Relaxed crystal structures

SrBi2O4 (C2/m), relaxed in HSE06+D3:
{"group": "C2/m", "cell": {"a": 18.991, "b": 4.291, "c": 5.914, "beta": 93.38}, "sites": [["Sr", "4i", 0.2347, 0, 0.2612], ["Bi", "4i", 0.0992, 0, 0.8124], ["Bi", "4i", 0.4264, 0, 0.722], ["O", "4i", 0.089, 0, 0.1728], ["O", "4i", 0.2043, 0, 0.8505], ["O", "4i", 0.3273, 0, 0.5776], ["O", "4i", 0.4091, 0, 0.0735]]}

Bi2Ti4O11 (C2/m), relaxed in HSE06+D3:
{"group": "C2/m", "cell": {"a": 14.523, "b": 3.749, "c": 10.027, "beta": 132.75}, "sites": [["Bi", "4i", 0.391, 0, 0.1395], ["Ti", "4i", 0.119, 0, 0.533], ["Ti", "4i", 0.1627, 0, 0.2181], ["O", "2a", 0, 0, 0], ["O", "4i", 0.0636, 0, 0.6695], ["O", "4i", 0.1256, 0, 0.3549], ["O", "4i", 0.21, 0, 0.0502], ["O", "4i", 0.2998, 0, 0.7618], ["O", "4i", 0.3552, 0, 0.4299]]}

Bi2WO6 (C2/m), relaxed in HSE06+D3:
{"group": "C2/m", "cell": {"a": 15.985, "b": 3.785, "c": 8.142, "beta": 101.74}, "sites": [["Bi", "4i", 0.1667, 0, 0.0704], ["Bi", "4i", 0.1799, 0, 0.605], ["W", "4i", 0.496, 0, 0.2953], ["O", "4i", 0.0069, 0, 0.6854], ["O", "4i", 0.2315, 0, 0.3642], ["O", "4i", 0.2533, 0, 0.8822], ["O", "4i", 0.3898, 0, 0.1637], ["O", "4i", 0.4215, 0, 0.4919], ["O", "4i", 0.4303, 0, 0.8376]]}

Bi2Sn2O7 (Fd-3m), relaxed in HSE06+D3:
{"group": "Fd-3m", "origin": 2, "cell": {"a": 10.525}, "sites": [["Bi", "16c", 0, 0, 0], ["Sn", "16d", 0.5, 0.5, 0.5], ["O", "8a", 0.125, 0.125, 0.125], ["O", "48f", 0.4186, 0.125, 0.125]]}

BiTaO4 (Pnna), relaxed in HSE06+D3:
{"group": "Pnna", "cell": {"a": 5.608, "b": 11.691, "c": 4.927}, "sites": [["Bi", "4c", 0.25, 0, 0.2246], ["Ta", "4d", 0.636, 0.25, 0.25], ["O", "8e", 0.084, 0.0978, 0.9154], ["O", "8e", 0.1425, 0.6939, 0.0063]]}

BiBO3 (P21/c), relaxed in HSE06+D3:
{"group": "P2_1/c", "cell": {"a": 6.561, "b": 5.027, "c": 8.249, "beta": 109.49}, "sites": [["Bi", "4e", 0.2392, 0.2407, 0.1244], ["B", "4e", 0.2891, 0.7481, 0.8871], ["O", "4e", 0.1644, 0.6194, 0.4647], ["O", "4e", 0.2591, 0.0216, 0.3625], ["O", "4e", 0.4306, 0.6164, 0.3271]]}

Bi3SbO7 (P-1), relaxed in HSE06+D3:
{"group": "P-1", "cell": {"a": 6.561, "b": 6.909, "c": 7.552, "alpha": 73.33, "beta": 89.25, "gamma": 76.11}, "sites": [["Bi", "2i", 0.2611, 0.5357, 0.3713], ["Bi", "2i", 0.263, 0.4911, 0.8795], ["Bi", "2i", 0.4838, 0.0109, 0.2551], ["Sb", "1a", 0, 0, 0], ["Sb", "1b", 0, 0, 0.5], ["O", "2i", 0.0941, 0.9259, 0.2692], ["O", "2i", 0.1087, 0.6993, 0.6212], ["O", "2i", 0.1051, 0.6977, 0.0345], ["O", "2i", 0.2747, 0.0586, 0.525], ["O", "2i", 0.2776, 0.0435, 0.9433], ["O", "2i", 0.471, 0.3788, 0.185], ["O", "2i", 0.473, 0.338, 0.6354]]}

Bi2O3 (P21/c), relaxed in HSE06+D3:
{"group": "P2_1/c", "cell": {"a": 5.799, "b": 8.034, "c": 7.405, "beta": 112.75}, "sites": [["Bi", "4e", 0.0222, 0.1857, 0.3633], ["Bi", "4e", 0.4586, 0.5443, 0.7235], ["O", "4e", 0.2315, 0.5296, 0.9898], ["O", "4e", 0.2649, 0.5483, 0.3737], ["O", "4e", 0.2766, 0.1988, 0.2081]]}

RbBiO2 (C2/c), relaxed in HSE06+D3:
{"group": "C2/c", "cell": {"a": 7.974, "b": 8.124, "c": 5.916, "beta": 123.65}, "sites": [["Rb", "4e", 0, 0.1303, 0.25], ["Bi", "4e", 0, 0.6026, 0.25], ["O", "8f", 0.182, 0.4391, 0.2133]]}

Ba2Bi2O5 (P21/c), relaxed in HSE06+D3:
{"group": "P2_1/c", "cell": {"a": 7.258, "b": 7.462, "c": 6.029, "beta": 100.71}, "sites": [["Ba", "4e", 0.3671, 0.0771, 0.2242], ["Bi", "4e", 0.1252, 0.6217, 0.2235], ["O", "2a", 0, 0, 0], ["O", "4e", 0.3102, 0.7334, 0.9598], ["O", "4e", 0.3092, 0.0882, 0.7463]]}

K3BiO3 (I-43m), relaxed in HSE06+D3:
{"group": "I-43m", "cell": {"a": 10.486}, "sites": [["K", "24g", 0.1224, 0.1224, 0.3944], ["Bi", "8c", 0.3561, 0.3561, 0.3561], ["O", "24g", 0.1295, 0.1295, 0.6612]]}
